Relaxed structures: In0.0625Al0.9375As/Al0.1875Ga0.8125As0.6875P0.3125 on GaAs(001)

Each layer is strained to the substrate's lattice, and an alloy is one quasirandom cell.

A superlattice of the two layers (Al26As42Ga20In2P6), relaxed in r2SCAN:
96
Lattice="7.9917 0 0 0 7.9917 0 0 0 33.7724" pbc="T T T"
Al 7.981 3.996 0.735
In 0.002 0.001 0.761
Al 4.006 4.002 0.752
Al 3.997 7.986 0.773
As 1.993 3.998 2.163
As 5.998 3.998 2.181
As 2.093 7.99 2.277
As 5.901 7.99 2.278
Al 2.01 2.022 3.626
Al 5.982 2.017 3.633
Al 2.008 5.971 3.63
Al 5.983 5.975 3.636
As 0.002 2.001 5.034
As 0.002 5.991 5.038
As 3.994 2.012 5.054
As 3.994 5.98 5.055
Al 0.001 0.001 6.458
Al 3.995 0.001 6.458
Al 0 3.995 6.46
Al 3.996 3.996 6.461
As 1.999 0.001 7.882
As 5.993 0.001 7.882
As 2.009 3.996 7.864
As 5.983 3.996 7.864
Al 2.015 2.01 9.287
Al 5.977 2.011 9.288
Al 2.014 5.982 9.286
Al 5.977 5.982 9.287
As 3.995 1.998 10.736
As 0.001 2.095 10.651
As 0.001 5.897 10.651
As 3.995 5.994 10.735
In -0.001 0.001 12.166
Al 3.995 0 12.159
Al 0.004 3.996 12.164
Al 3.991 3.997 12.161
As 2 3.996 13.598
As 5.992 3.996 13.579
As 2.1 0.001 13.675
As 5.891 0.001 13.673
Al 2.014 2.01 15.045
Al 5.977 2.02 15.03
Al 2.014 5.983 15.044
Al 5.978 5.973 15.029
As 7.985 1.985 16.427
As 7.985 6.007 16.425
As 4.003 2.009 16.465
As 4.003 5.983 16.464
Ga 7.989 3.998 17.822
Ga 4.039 -0.001 17.879
Ga 3.999 3.997 17.872
Al 7.95 7.991 17.867
As 1.987 3.998 19.245
As 6.005 3.997 19.247
As 1.993 7.989 19.249
P 5.999 7.99 19.235
Ga 6 1.952 20.601
Ga 5.996 6.04 20.607
Ga 1.992 2.004 20.65
Ga 1.995 5.987 20.659
As 4.012 2 22.022
As 7.976 1.995 22.047
As 4.013 5.992 22.04
As 7.974 5.995 22.048
Ga 3.998 0.009 23.429
Al -0.001 7.99 23.444
Ga 4.049 3.987 23.451
Ga 7.938 3.996 23.465
As 2.003 0.013 24.834
As 5.989 0.006 24.832
As 2.007 3.983 24.829
P 5.985 3.988 24.831
Ga 5.99 2.042 26.208
Ga 5.951 5.948 26.177
Ga 2.044 5.996 26.216
Al 2 1.994 26.262
P 4.013 1.993 27.543
P 4.012 5.997 27.545
P 7.974 1.996 27.556
As 7.978 5.993 27.562
Ga 4.001 3.994 28.833
Ga 4.051 0.002 28.886
Al 7.934 0.046 28.927
Ga 7.988 3.948 28.905
As 2.008 0.008 30.265
P 5.98 0.009 30.288
As 2.029 3.987 30.261
As 5.963 3.989 30.266
Ga 5.958 1.967 31.648
Ga 5.971 6.027 31.631
Ga 2.036 2.003 31.678
Ga 2.019 5.988 31.661
As 7.985 2.082 33.01
As 7.983 5.911 33.009
As 4.005 1.988 33.13
As 4.003 6.003 33.106
